Relaxed structures from a DFT study of an N vacancy near the interface of Si3N4 on the polar faces of Al0.25Ga0.75N

They can include metastable forms and reference structures, such as a clean host or a free molecule. Learned potentials proposed many of the starting structures, and made any amorphous part.

A periodic cell (Al20Ga55H21N146Si50), relaxed in r2SCAN:
292
Lattice="11.4786 0 0 -0.4415 11.4701 0 -0.3003 -0.2072 23.7841" pbc="T T T"
H 7.243 10.33 0.022
N 10.189 1.201 0.474
N 0.037 6.63 0.536
N 9.167 4.408 0.678
N 6.981 1.983 0.782
N 3.823 2.717 0.829
N 0.743 3.522 0.833
N 6.083 5.029 0.762
N 2.116 8.901 0.836
N 10.553 9.683 0.816
N 4.294 11.082 0.779
N 1.626 0.419 0.943
N 3.093 5.808 0.942
N 8.295 7.372 0.915
N 5.235 8.045 0.906
N 7.456 10.426 1.005
Ga 8.733 2.5 1.238
Ga 10.132 7.858 1.324
Al 9.239 10.971 1.307
Ga 6.525 0.283 1.425
Ga 3.349 0.898 1.433
Al 0.395 1.681 1.351
Ga 5.678 3.192 1.392
Ga 2.57 4.099 1.45
Ga 10.944 4.873 1.394
Ga 7.827 5.573 1.44
Al 4.756 6.271 1.443
Ga 1.783 7.051 1.37
Al 0.83 10.191 1.407
Ga 6.978 8.634 1.538
Ga 3.892 9.332 1.492
N 8.779 2.521 3.248
N 9.216 10.942 3.227
N 0.347 1.761 3.267
N 10.954 4.851 3.307
N 10.092 7.846 3.287
N 0.85 10.08 3.319
N 6.516 0.212 3.371
N 3.479 0.96 3.38
N 5.65 3.328 3.352
N 2.565 4.062 3.399
N 7.815 5.552 3.364
N 4.814 6.334 3.368
N 1.725 7.117 3.368
N 6.937 8.618 3.448
N 3.886 9.325 3.417
Ga 1.672 0.451 3.913
Ga 10.086 1.248 3.935
Ga 6.986 2.021 3.926
Ga 9.191 4.292 3.947
Al 3.031 5.834 3.919
Ga 10.536 9.653 3.923
Ga 3.891 2.76 3.982
Ga 0.794 3.524 3.961
Al 6.077 5.063 3.97
Ga -0.044 6.613 3.987
Ga 8.322 7.347 3.972
Al 5.205 8.084 4.01
Al 2.126 8.861 3.991
Ga 7.444 10.44 3.964
Ga 4.331 11.149 4.029
N 2.987 5.851 5.847
N 1.679 0.468 5.887
N 10.083 1.237 5.888
N 6.975 1.968 5.897
N 3.882 2.759 5.925
N 0.761 3.553 5.917
N 9.24 4.309 5.899
N 6.095 5.052 5.857
N -0.044 6.565 5.941
N 8.323 7.368 5.911
N 5.18 8.138 5.892
N 2.153 8.858 5.894
N 10.523 9.657 5.876
N 7.41 10.463 5.919
N 4.355 11.136 5.98
Al 6.533 0.225 6.522
Ga 8.748 2.508 6.51
Ga 5.655 3.268 6.53
Ga 2.556 4.059 6.52
Al 10.969 4.809 6.523
Ga 7.862 5.565 6.498
Ga 4.761 6.328 6.515
Al 1.708 7.102 6.489
Ga 10.1 7.881 6.53
Ga 6.965 8.651 6.501
Al 3.88 9.374 6.521
Ga 0.819 10.152 6.541
Ga 9.201 10.926 6.534
Ga 3.44 0.972 6.557
Ga 0.371 1.747 6.553
N 6.521 0.232 8.425
N 10.975 4.799 8.421
N 7.814 5.567 8.437
N 1.711 7.104 8.38
N 3.909 9.34 8.414
N 3.408 1.01 8.518
N 0.401 1.712 8.524
N 8.742 2.515 8.453
N 5.615 3.297 8.487
N 2.596 4.017 8.481
N 4.814 6.329 8.477
N 10.091 7.919 8.476
N 6.933 8.637 8.452
N 0.832 10.197 8.512
N 9.203 10.929 8.485
Ga 9.183 4.32 9.037
Ga -0.052 6.609 9.027
Ga 8.302 7.37 9.015
Al 5.206 8.103 9.025
Ga 10.072 1.25 9.111
Ga 6.964 2.014 9.091
Al 3.883 2.765 9.103
Ga 0.829 3.526 9.136
Al 6.091 5.043 9.05
Ga 3.007 5.822 9.088
Ga 2.138 8.867 9.108
Ga 7.417 10.433 9.061
Ga 4.296 11.149 9.062
Al 1.701 0.462 9.158
Ga 10.547 9.706 9.183
N 6.111 5.019 10.94
N 8.325 7.403 10.943
N 5.204 8.108 10.927
N 3.882 2.771 10.995
N 9.169 4.328 10.965
N 2.956 5.855 11.036
N -0.033 6.651 10.952
N 7.422 10.443 11.02
N 4.256 11.066 11.004
N 1.66 0.456 11.069
N 10.049 1.313 11.055
N 7.018 1.999 11.058
N 0.804 3.507 11.138
N 2.167 8.815 11.079
N 10.545 9.764 11.198
Ga 10.948 4.872 11.535
Ga 6.975 8.639 11.494
Ga 6.45 0.204 11.578
Al 8.762 2.589 11.604
Ga 7.835 5.635 11.582
Ga 4.77 6.286 11.553
Ga 10.098 7.917 11.601
Al 3.909 9.294 11.599
Ga 3.441 0.978 11.715
Al 0.338 1.712 11.651
Ga 5.644 3.242 11.653
Al 1.658 7.077 11.675
Ga 2.599 4.064 11.788
Ga 9.129 11.042 11.759
Ga 0.928 10.132 11.863
H 0.22 1.485 13.223
H 3.579 1.041 13.272
N 6.191 -0.069 13.435
N 8.883 2.936 13.41
N 10.739 5.216 13.45
N 8.039 5.865 13.509
N 5.038 6.169 13.452
N 1.382 7.142 13.547
N 10.009 7.864 13.504
N 6.995 8.586 13.515
N 4.033 8.73 13.567
N 5.564 3.175 13.667
N 2.965 4.323 13.653
N 1.547 9.822 13.815
N 8.507 11.337 13.785
H 6.537 3.37 13.925
H -0.08 4.538 13.877
Si 9.077 4.58 13.943
Si 8.435 7.48 14.036
H 4.181 9.671 13.969
Si -0.223 6.838 14.121
Si 5.437 7.675 14.074
Si 4.586 4.661 14.199
Si 6.968 10.452 14.155
H 0.436 2.651 14.27
Si 2.35 8.341 14.325
H 9.293 10.931 14.342
Si 5.786 1.22 14.554
Si 8.703 1.666 14.609
N 0.541 3.397 14.971
Si 2.173 3.898 15.103
Si 0.882 10.604 15.111
N 7.208 1.614 15.316
N 1.511 0.803 15.373
N 10.66 10.634 15.537
N 9.192 4.352 15.603
N 10.07 1.819 15.726
N 3.36 2.732 15.694
N 8.467 7.875 15.734
N 4.666 0.417 15.752
N 5.689 7.641 15.767
N 6.596 10.13 15.782
N 4.714 4.83 15.936
N -0.386 6.792 15.871
Si 10.59 3.443 15.991
N 2.801 8.044 16.004
Si -0.128 0.803 16.122
Si 3.027 1.168 16.12
H 9.069 5.138 16.225
N 1.946 5.246 16.241
Si 7.031 8.558 16.363
Si 4.541 3.327 16.822
Si 9.819 7.586 16.767
Si 4.358 7.917 16.759
N 1.284 10.022 16.751
Si 5.295 10.855 16.758
H 6.42 2.077 16.905
Si 3.443 5.377 17.046
Si 0.494 5.73 17.001
Si -0.367 10.201 17.158
N 11.057 4.189 17.445
N 4.255 9.563 17.386
Si 2.512 9.172 17.456
N 5.676 2.338 17.584
H 6.803 6.049 17.703
N 2.612 1.331 17.779
N 10.309 8.914 17.806
N -0.158 0.315 17.858
N 9.391 6.432 17.946
N 6.856 0.092 18.034
N 3.491 3.991 18.043
N 4.049 6.687 17.951
N 7.09 8.743 18.049
H 2.05 0.595 18.178
H 8.769 2.116 18.422
N 0.6 6.73 18.439
Si 7.922 5.985 18.657
Si 2.67 2.717 18.779
Si 7.371 10.348 18.758
Si 10.052 3.87 18.891
Si 5.916 1.264 18.995
N 9.623 2.191 18.971
N 8.348 4.419 19.191
Si 10.563 6.497 19.229
N 2.102 8.842 19.191
Si 10.352 0.678 19.275
N 8.977 10.659 19.374
Si 10.112 9.288 19.509
Si 6.495 8.109 19.608
Si 4.267 6.263 19.674
N 4.975 -0.07 19.814
N 1.288 3.014 19.807
Si 1.602 7.256 19.789
N 10.921 4.958 19.922
N 3.791 2.302 19.989
N 5.421 4.894 20.015
N 2.558 5.847 20.124
N 7.497 6.846 20.12
N 4.884 7.91 20.136
N 6.392 2.464 20.228
N 9.899 7.759 20.176
N 6.633 9.744 20.193
Si 7.107 4.028 20.289
N 2.137 0.31 20.363
Si 1.715 10.056 20.44
Si 1.118 4.638 20.458
N -0.03 9.88 20.469
Si 3.769 0.739 20.649
Si 4.888 3.362 20.606
Si 4.775 9.735 20.665
Si 1.122 1.591 20.9
N 10.979 0.934 20.994
H -0.389 10.699 20.977
Si 8.697 7.364 21.331
N 0.705 7.359 21.413
H 0.167 8.226 21.375
N 3.132 9.87 21.538
Si 7.257 10.086 21.787
N 8.361 0.276 22.019
N 7.344 4.311 22.031
N 0.769 4.82 22.175
N 9.546 6.021 22.217
N 8.207 8.739 22.185
H 7.555 0.825 22.343
N 4.064 0.938 22.331
N 4.505 3.643 22.265
N 5.524 10.141 22.274
Si 9.8 1.253 22.37
N 1.659 2.291 22.389
N 10.1 3.031 22.377
H 5.472 6.139 22.388
Si -0.162 6.235 22.498
Si 8.951 4.399 22.686
Si 5.761 4.747 22.79
Si 4.041 10.826 22.814
Si 3.416 2.412 22.891
Si 0.363 3.344 22.892
H 1.893 8.674 23.598
H 10.199 9.452 23.575
H 7.936 7.329 23.689
H 4.964 7.899 23.669

A periodic cell (Al40Ga110H42N291Si100, charge +3), relaxed in HSE06:
583
Lattice="11.0371 11.4701 0 -11.9201 11.4701 0 -0.3003 -0.2072 23.7841" pbc="T T T"
H -4.176 10.321 0.022
H 7.347 10.285 0.021
N 0.037 6.631 0.53
N -1.729 12.673 0.479
N 9.756 12.667 0.471
N -0.412 18.106 0.55
N -2.311 4.405 0.67
N 4.299 11.088 0.75
N -2.751 15.884 0.687
N 0.748 3.522 0.835
N 2.123 8.901 0.842
N -0.917 9.683 0.826
N -7.175 11.075 0.772
N -4.931 13.453 0.806
N 6.55 13.451 0.792
N -8.09 14.183 0.834
N 3.389 14.19 0.824
N 0.301 14.994 0.847
N -5.833 16.499 0.771
N 5.643 16.498 0.756
N -1.357 21.151 0.842
N -3.174 7.374 0.918
N -6.236 8.043 0.916
N 5.247 8.046 0.921
N -3.614 18.844 0.935
N 1.68 20.371 0.858
N 3.101 5.806 0.967
N -4.009 10.422 1.011
N 7.478 10.417 1.011
N -10.283 11.885 0.967
N 1.192 11.889 0.956
N 2.653 17.279 0.97
Ga 8.301 13.968 1.238
Ga -1.339 7.859 1.331
Al -2.229 10.968 1.323
Al 9.256 10.972 1.331
Ga -3.181 13.969 1.252
Al 0.406 1.679 1.356
Ga -0.531 4.872 1.389
Ga -3.646 5.575 1.435
Ga 1.787 7.052 1.371
Al 0.838 10.19 1.419
Ga -5.382 11.745 1.425
Ga 6.098 11.742 1.405
Ga -8.556 12.363 1.441
Ga 2.919 12.368 1.431
Al -0.04 13.147 1.361
Ga -6.236 14.662 1.403
Ga 5.247 14.661 1.392
Ga -0.974 16.344 1.408
Ga 1.344 18.524 1.384
Ga -1.783 19.332 1.355
Al 0.398 21.66 1.436
Ga 2.577 4.095 1.458
Al 4.762 6.272 1.46
Ga -4.491 8.631 1.545
Ga -7.576 9.33 1.501
Ga 3.9 9.337 1.485
Ga 2.135 15.566 1.459
Ga -4.091 17.046 1.455
Al 4.32 17.741 1.452
Ga 6.987 8.631 1.558
N -2.683 2.514 3.249
N -2.248 10.939 3.239
N 9.233 10.937 3.25
N 0.36 1.758 3.275
N -0.513 4.847 3.304
N -1.373 7.841 3.291
N 0.864 10.076 3.327
N -0.083 13.226 3.276
N -3.125 13.989 3.26
N -0.954 16.32 3.322
N -1.816 19.314 3.317
N 0.421 21.548 3.346
N 2.578 4.054 3.407
N -3.649 5.547 3.359
N -6.648 6.33 3.374
N 4.831 6.33 3.382
N 1.736 7.113 3.37
N -7.577 9.324 3.427
N 3.902 9.323 3.415
N -5.389 11.678 3.375
N 6.09 11.673 3.361
N -8.422 12.427 3.389
N 3.057 12.425 3.377
N -6.255 14.794 3.364
N 5.224 14.792 3.351
N 2.137 15.524 3.406
N -4.09 17.021 3.382
N 1.292 18.585 3.384
N -4.526 8.615 3.453
N 6.954 8.613 3.469
Ga -1.377 1.247 3.941
Ga -2.273 4.287 3.942
Al 3.043 5.829 3.915
Ga -0.928 9.646 3.926
Ga -10.229 11.923 3.915
Ga 1.25 11.914 3.907
Ga -1.82 12.711 3.941
Ga -4.919 13.484 3.929
Ga 6.561 13.482 3.916
Al 2.606 17.299 3.914
Ga -1.369 21.12 3.944
Ga 0.805 3.524 3.961
Ga -0.03 6.608 3.986
Ga -3.143 7.341 3.97
Al -6.256 8.08 4.012
Al 5.216 8.08 4.015
Al 2.143 8.853 3.99
Ga -4.021 10.435 3.967
Ga 7.455 10.439 3.968
Ga -7.128 11.146 4.037
Ga 4.35 11.143 4.026
Ga -8.013 14.228 3.99
Ga 3.468 14.223 3.98
Ga 0.366 14.988 3.962
Ga -2.715 15.756 3.957
Al -5.83 16.526 3.981
Al 5.653 16.526 3.966
Ga -0.47 18.08 4.002
Ga -3.586 18.812 3.994
Al 1.705 20.327 4
N 3.008 5.841 5.849
N 2.568 17.313 5.848
N -1.373 1.228 5.899
N 0.783 3.543 5.92
N -2.219 4.298 5.896
N -5.361 5.041 5.854
N -0.024 6.556 5.939
N -3.135 7.359 5.909
N -6.277 8.13 5.895
N 5.198 8.127 5.901
N 2.172 8.849 5.896
N -9.303 8.856 5.907
N -0.936 9.649 5.879
N -4.048 10.457 5.922
N 7.43 10.456 5.928
N -10.217 11.934 5.897
N 1.261 11.927 5.885
N -1.817 12.697 5.898
N -4.921 13.432 5.908
N 6.556 13.426 5.895
N -8.014 14.223 5.937
N 3.465 14.217 5.925
N 0.343 15.012 5.922
N -2.659 15.77 5.915
N -5.802 16.513 5.874
N -3.574 18.831 5.947
N -1.376 21.12 5.911
N -7.099 11.134 5.992
N 4.378 11.127 5.982
N -0.465 18.033 5.967
Ga -2.711 2.502 6.504
Ga 2.575 4.052 6.518
Al -0.489 4.801 6.516
Ga -3.594 5.558 6.487
Ga -6.689 6.32 6.501
Ga 4.777 6.317 6.513
Al 1.728 7.091 6.483
Ga -1.357 7.87 6.524
Ga -4.489 8.644 6.495
Ga 6.974 8.651 6.498
Al -7.568 9.369 6.519
Al 3.897 9.364 6.517
Ga 0.838 10.142 6.535
Ga -10.628 10.154 6.539
Ga -2.259 10.913 6.536
Ga 9.213 10.926 6.536
Al -5.36 11.686 6.529
Al 6.111 11.686 6.524
Ga 3.019 12.43 6.548
Ga -0.047 13.199 6.543
Ga -3.149 13.965 6.514
Ga -6.242 14.726 6.536
Ga 5.239 14.728 6.518
Ga 2.142 15.518 6.503
Al -0.925 16.265 6.515
Ga -4.038 17.019 6.5
Al 1.301 18.567 6.482
Ga -1.795 19.344 6.543
Ga 0.394 1.741 6.554
Ga -8.456 12.439 6.56
N -0.477 4.786 8.416
N -3.639 5.553 8.426
N 1.736 7.088 8.378
N -4.517 8.628 8.443
N -7.541 9.335 8.416
N 3.927 9.325 8.414
N -5.364 11.694 8.441
N 6.104 11.685 8.437
N -0.905 16.256 8.423
N 1.311 18.571 8.383
N 0.427 1.698 8.533
N -2.712 2.501 8.453
N 2.622 4.006 8.485
N -6.634 6.316 8.467
N 4.841 6.309 8.485
N -1.362 7.907 8.469
N 6.947 8.631 8.46
N -10.612 10.196 8.534
N 0.853 10.185 8.512
N -2.255 10.914 8.493
N 9.215 10.921 8.506
N -8.483 12.476 8.529
N 2.992 12.465 8.516
N -0.012 13.16 8.52
N -3.143 13.978 8.467
N -6.271 14.754 8.506
N 5.205 14.753 8.482
N 2.188 15.474 8.471
N -4.072 17.016 8.458
N -1.796 19.378 8.543
Ga -2.27 4.313 9.019
Al -5.354 5.032 9.037
Ga -0.031 6.598 9.017
Ga -3.152 7.357 9.005
Al -6.235 8.091 9.013
Al 5.216 8.085 9.019
Ga -2.688 15.771 9.027
Ga -0.427 18.046 8.988
Ga -3.627 18.828 8.974
Ga -1.381 1.251 9.106
Ga 0.852 3.518 9.125
Ga 3.027 5.811 9.086
Ga -9.296 8.863 9.107
Ga 2.152 8.85 9.096
Ga -4.038 10.406 9.075
Ga 7.428 10.418 9.085
Ga -7.148 11.144 9.053
Ga 4.316 11.131 9.05
Ga -1.817 12.697 9.101
Ga -4.919 13.47 9.099
Ga 6.55 13.471 9.081
Al -8.01 14.232 9.1
Al 3.476 14.218 9.076
Ga 0.428 14.963 9.098
Al -5.804 16.498 9.053
Ga 2.611 17.277 9.065
Ga -1.338 21.209 9.139
Ga -0.91 9.686 9.177
Al -10.183 11.938 9.167
Al 1.29 11.912 9.151
N -2.275 4.309 10.945
N -5.339 5.003 10.937
N -0.009 6.632 10.944
N -3.123 7.377 10.917
N -6.249 8.089 10.904
N 5.213 8.076 10.918
N -3.571 18.86 10.937
N 2.983 5.838 11.042
N -4.034 10.411 11.043
N 4.273 11.039 10.999
N -7.191 11.064 10.997
N -7.998 14.244 11.006
N 3.483 14.22 10.982
N -2.653 15.798 10.979
N -5.747 16.476 10.969
N 2.54 17.302 11.016
N -0.412 18.111 10.974
N -1.401 1.287 11.056
N 0.829 3.492 11.129
N -9.274 8.812 11.089
N 2.175 8.797 11.07
N 7.434 10.405 11.066
N -10.216 11.923 11.099
N 1.263 11.909 11.082
N -1.832 12.764 11.051
N 6.606 13.445 11.059
N -4.843 13.464 11.086
N 0.405 14.949 11.101
N -0.914 9.748 11.202
Ga -1.785 19.375 11.233
N -1.357 21.209 11.301
Ga -0.505 4.861 11.523
Ga -6.675 6.281 11.529
Ga 6.962 8.604 11.536
Ga -0.866 16.325 11.524
Ga -4.003 17.072 11.52
Al -2.686 2.582 11.57
Ga -3.602 5.619 11.575
Ga 4.793 6.26 11.555
Ga -1.37 7.891 11.597
Ga -4.474 8.593 11.554
Al -7.51 9.285 11.581
Al 3.912 9.262 11.576
Ga -5.428 11.639 11.591
Ga 6.018 11.647 11.591
Al -0.066 13.158 11.625
Al -3.09 14.051 11.592
Ga -6.232 14.693 11.635
Ga 5.243 14.703 11.608
Al 0.363 1.711 11.65
Al 1.671 7.063 11.673
Ga -2.332 11.019 11.737
Ga -8.418 12.447 11.697
Ga 3.046 12.427 11.688
Ga 2.188 15.504 11.71
Al 1.296 18.55 11.675
Ga 2.607 4.056 11.781
Ga 9.114 11.053 11.78
Ga -10.49 10.133 11.875
Ga 0.938 10.105 11.856
H 0.239 1.488 13.226
H -0.182 12.966 13.206
H -8.148 12.608 13.292
H 3.3 12.609 13.281
N -2.538 2.95 13.373
N -6.515 6.13 13.438
N 6.865 8.236 13.436
N -4.484 8.272 13.443
N -5.827 11.47 13.42
N 5.636 11.508 13.426
N -2.88 14.46 13.407
N -3.504 17.343 13.428
N -0.686 5.189 13.452
N -3.408 5.765 13.495
N 5.04 6.074 13.468
N 1.385 7.132 13.548
N -1.484 7.804 13.49
N -0.836 16.605 13.533
N 4.002 8.686 13.55
N -7.342 8.762 13.55
N 2.449 15.725 13.612
N 1.176 18.62 13.573
N 2.941 4.276 13.661
N -6.35 14.608 13.728
N 5.093 14.637 13.723
N -9.888 9.834 13.809
N 1.539 9.812 13.815
N -2.895 11.49 13.801
N 8.559 11.491 13.816
H -0.346 15.728 13.775
H -0.024 4.522 13.875
Si -2.329 4.565 13.926
H 4.211 9.619 13.941
H -7.066 9.701 13.89
Si -3.075 7.405 14.006
Si -5.968 7.621 14.034
H -5.385 14.842 13.974
H 6.057 14.902 13.954
Si -2.542 16.049 13.963
Si -0.223 6.824 14.116
Si 5.357 7.616 14.053
Si -7.386 16.093 14.226
Si 4.058 16.14 14.163
Si -3.913 18.745 14.166
H 0.447 2.642 14.303
Si 2.339 8.334 14.321
Si -8.966 8.439 14.306
H -2.16 10.989 14.35
H 9.296 11.015 14.381
Si -6.338 12.807 14.432
Si 5.121 12.841 14.444
H -0.021 13.923 14.383
Si -4.52 11.2 14.483
Si 6.934 11.253 14.493
Si -3.075 13.197 14.564
Si 8.382 13.232 14.576
Si 0.211 17.727 14.598
N 0.551 3.377 15.011
Si 1.721 15.211 15.044
Si 2.165 3.902 15.13
Si -10.566 10.599 15.113
Si 0.866 10.569 15.117
N -4.665 12.882 15.108
N 6.79 12.902 15.143
N 0.106 14.693 15.054
N 1.063 12.235 15.386
N -10.388 12.266 15.38
N -1.236 22.102 15.517
N -2.283 4.3 15.592
N -0.829 10.619 15.556
N -2.64 15.818 15.618
N 5.703 7.667 15.749
N -3.011 7.854 15.711
N -8.549 14.215 15.703
N 2.921 14.159 15.664
N -3.417 19.381 15.651
N -1.385 1.83 15.764
N -5.779 7.651 15.75
N -4.887 10.188 15.784
N 6.578 10.213 15.774
N -7.262 11.94 15.764
N 4.198 11.933 15.774
N -1.864 13.263 15.816
N -0.391 6.781 15.867
N 4.118 16.341 15.891
N -0.791 18.221 15.913
Si -0.864 3.453 16.027
N -8.656 8.02 15.991
N 2.816 8.039 16.002
N -7.217 16.306 15.95
N 1.291 16.788 15.978
Si -0.097 0.804 16.123
Si -8.893 12.655 16.145
Si -1.303 14.85 16.08
H -2.459 5.081 16.209
Si -0.563 12.236 16.166
Si 2.559 12.606 16.155
N 1.94 5.25 16.255
Si -4.434 8.597 16.289
Si 7.017 8.657 16.297
H -2.764 16.59 16.258
Si -7.089 7.94 16.744
N -10.185 9.994 16.74
Si -2.079 19.057 16.748
Si -1.678 7.57 16.753
Si 4.371 7.924 16.761
N 1.275 9.998 16.752
Si -6.204 10.876 16.779
Si 5.247 10.883 16.782
Si -7.389 14.814 16.847
Si 3.979 14.867 16.83
H -5.509 13.525 16.928
H 5.886 13.648 16.924
Si 2.861 16.958 16.926
Si 0.483 5.745 17.011
Si 3.431 5.391 17.061
Si -0.06 17.141 17.132
Si -0.793 21.671 17.148
Si -0.372 10.173 17.176
N -7.24 9.579 17.365
N 4.245 9.571 17.376
N -0.417 4.211 17.465
Si 2.503 9.148 17.457
Si -8.961 9.15 17.469
N -0.854 15.611 17.526
N -6.235 13.828 17.579
N 5.139 13.897 17.58
H -4.676 6.054 17.691
H -5.092 17.515 17.659
N -0.142 0.308 17.846
N -1.19 8.894 17.806
N -9.332 12.83 17.785
N 2.088 12.85 17.777
N -1.616 20.38 17.771
N -2.084 6.419 17.944
N -0.598 11.763 17.884
N 2.795 15.546 17.921
N -2.509 17.892 17.917
N 3.516 18.18 17.917
N 4.059 6.698 17.952
N -4.408 8.769 18.002
N 7.096 8.794 17.991
N -5.084 11.594 18.036
N 6.374 11.631 18.014
N 3.493 4.005 18.061
H -9.884 12.093 18.194
H 1.552 12.108 18.202
N 0.597 6.741 18.443
H 8.305 13.606 18.502
N 0.156 18.183 18.479
Si -3.557 5.988 18.649
H -3.226 13.589 18.618
Si -3.995 17.459 18.64
Si -4.126 10.356 18.738
Si 7.351 10.404 18.724
Si -9.248 14.201 18.8
Si 2.138 14.232 18.777
Si -1.426 3.891 18.902
N -1.83 2.208 18.96
Si -6.032 12.754 19.017
Si 5.412 12.783 18.991
N -2.295 13.652 19.017
Si -1.885 15.323 18.982
N -3.138 4.419 19.186
Si -0.918 6.507 19.233
N -9.391 8.834 19.189
N 2.102 8.846 19.185
N -3.572 15.904 19.206
Si -1.111 0.693 19.27
N 8.969 10.684 19.327
Si -1.57 12.127 19.308
Si -1.376 17.983 19.265
N -2.519 10.654 19.368
Si -1.386 9.282 19.503
Si -1.83 20.779 19.482
Si -4.989 8.114 19.565
Si 6.491 8.146 19.564
Si 3.799 17.743 19.646
Si 4.267 6.281 19.68
N 1.304 3.031 19.827
Si 1.593 7.264 19.794
N -6.951 11.4 19.807
N 4.497 11.432 19.775
N 0.801 14.503 19.845
Si 1.154 18.735 19.832
N -0.555 4.971 19.932
N 3.341 13.815 19.912
N -8.095 13.756 19.967
N -6.502 16.379 20.029
N -1.016 16.449 19.956
N 4.943 16.375 19.964
N 2.561 5.865 20.124
N -3.995 6.85 20.099
N -6.608 7.915 20.079
N 4.888 7.94 20.109
N 6.619 9.78 20.147
N -4.43 18.344 20.072
N -1.595 7.761 20.178
N -4.858 9.741 20.17
N -5.525 13.959 20.227
N 5.922 13.962 20.21
N 2.105 17.328 20.152
N -2.051 19.257 20.162
Si -4.388 4.05 20.282
N 1.673 11.805 20.345
Si -4.831 15.532 20.306
N -0.035 9.884 20.439
Si -9.772 10.068 20.427
Si 1.708 10.072 20.42
N -9.79 11.791 20.353
N -0.483 21.364 20.423
Si 1.119 4.656 20.471
Si 0.664 16.131 20.503
Si -6.707 9.738 20.648
Si 4.757 9.762 20.638
Si 3.3 12.246 20.617
Si -7.032 14.837 20.618
Si 4.424 14.858 20.596
Si -8.155 12.198 20.655
Si 1.123 1.602 20.907
Si 0.658 13.064 20.928
H -0.84 22.181 20.937
N -0.494 0.934 20.988
H -0.398 10.681 20.976
N -0.949 12.387 21.024
Si -2.801 7.361 21.325
Si -3.254 18.852 21.325
N 0.688 7.357 21.398
H 0.145 8.218 21.351
N 0.226 18.838 21.41
H -0.314 19.7 21.356
N -8.352 9.884 21.512
N 3.124 9.901 21.507
Si -4.232 10.079 21.771
Si 7.235 10.114 21.756
N -4.148 4.321 22.017
N -3.564 11.736 22.029
N 7.922 11.756 22.008
N -4.584 15.805 22.038
N 0.767 4.825 22.181
N -1.944 6.019 22.211
N -3.296 8.73 22.174
N 8.162 8.753 22.157
N 5.511 10.178 22.228
N 4.045 15.13 22.249
N 0.307 16.306 22.204
N -2.395 17.513 22.218
N -5.964 10.135 22.25
H -4.371 12.281 22.349
H 7.12 12.311 22.323
N -7.86 12.406 22.33
N 3.61 12.437 22.294
N -7.421 15.111 22.27
Si -1.674 1.254 22.378
N 1.661 2.292 22.396
N -1.378 3.029 22.378
H -6.023 6.136 22.37
H 5.444 6.138 22.398
Si -2.13 12.717 22.396
N 1.21 13.777 22.399
N -1.828 14.504 22.385
Si -0.176 6.234 22.495
Si -0.632 17.717 22.52
Si -2.533 4.398 22.681
Si -2.976 15.878 22.7
Si -7.436 10.823 22.808
Si 4.034 10.853 22.784
Si -6.171 16.221 22.803
Si 5.31 16.222 22.789
Si 0.362 3.346 22.897
Si -8.506 13.877 22.9
Si 2.967 13.896 22.891
Si -0.094 14.819 22.911
H 1.889 8.681 23.606
H -1.264 9.46 23.588
H 1.447 20.155 23.622
H -1.696 20.928 23.605
H -3.529 7.335 23.693
H -6.506 7.892 23.682
H 4.983 7.885 23.685
H -3.968 18.791 23.71
